Relaxed point defects in Pr3Th5As8 (R-3m)

Each is one defect in a periodic cell, named by the atoms that it adds and removes. Nearby atoms may have rearranged, and its site needn't be the most stable one. Unless it was free, the lattice is the bulk crystal's, which may come from another functional.

One interstitial F atom (As32FPr12Th20), relaxed in r2SCAN+rVV10 with the lattice free:
65
Lattice="8.5258 4.9224 -6.9531 0 9.8447 6.9531 8.5258 -4.9223 6.9531" pbc="T T T"
Th 12.776 2.451 -3.458
Pr 10.643 6.152 -3.47
Pr 6.38 6.144 -3.448
As 10.651 1.224 -1.706
As 14.902 1.224 -1.706
As 4.251 4.931 -1.66
As 8.527 4.904 -1.69
As 12.776 4.905 -1.706
As 6.366 8.594 -1.66
Th 4.251 0.009 0.041
Th 12.776 -0.002 0.009
Th 6.395 3.649 -0.008
Th 10.652 3.677 0.009
Th 14.901 3.677 0.009
Th 8.548 7.378 -0.008
Th 12.776 7.383 0.01
Th 10.628 11.055 0.041
Th 8.522 14.752 0.01
Th 4.251 7.373 0.125
As 4.251 2.482 1.725
As 8.529 2.458 1.723
As 12.776 2.451 1.718
As 17.023 2.458 1.723
As 6.571 6.034 1.663
As 10.647 6.125 1.723
As 14.906 6.125 1.723
As 8.487 9.819 1.725
As 12.776 9.85 1.741
As 10.659 13.518 1.741
F 4.251 7.373 2.583
Th 12.776 -2.425 3.502
Pr 6.384 1.229 3.483
Pr 10.647 1.222 3.505
Th 8.554 4.889 3.502
Pr 12.776 4.91 3.505
Th 16.999 4.889 3.502
Pr 4.251 4.993 3.452
Pr 2.189 8.563 3.452
Pr 6.312 8.563 3.452
Pr 10.638 8.598 3.483
Pr 14.914 8.598 3.483
Pr 8.505 12.293 3.483
As 2.131 3.712 5.225
As 6.37 3.712 5.225
As 0.02 7.368 5.225
As 8.481 7.368 5.225
As 2.14 11.039 5.225
As 6.361 11.039 5.225
As 8.5 -0.018 5.264
As 10.661 3.672 5.293
As 12.776 7.389 5.264
As 4.251 7.373 5.45
Th 10.632 -1.274 6.945
Th 8.478 2.456 6.945
Th 10.623 6.171 6.945
Th 14.929 6.171 6.945
Th 6.399 6.133 6.994
Th 8.505 9.83 6.963
As 10.456 1.111 8.616
As 12.776 5.131 8.616
As 8.54 4.897 8.678
As 6.368 8.596 8.694
As 10.659 8.614 8.676
As 14.894 8.614 8.676
Pr 8.522 7.371 10.436
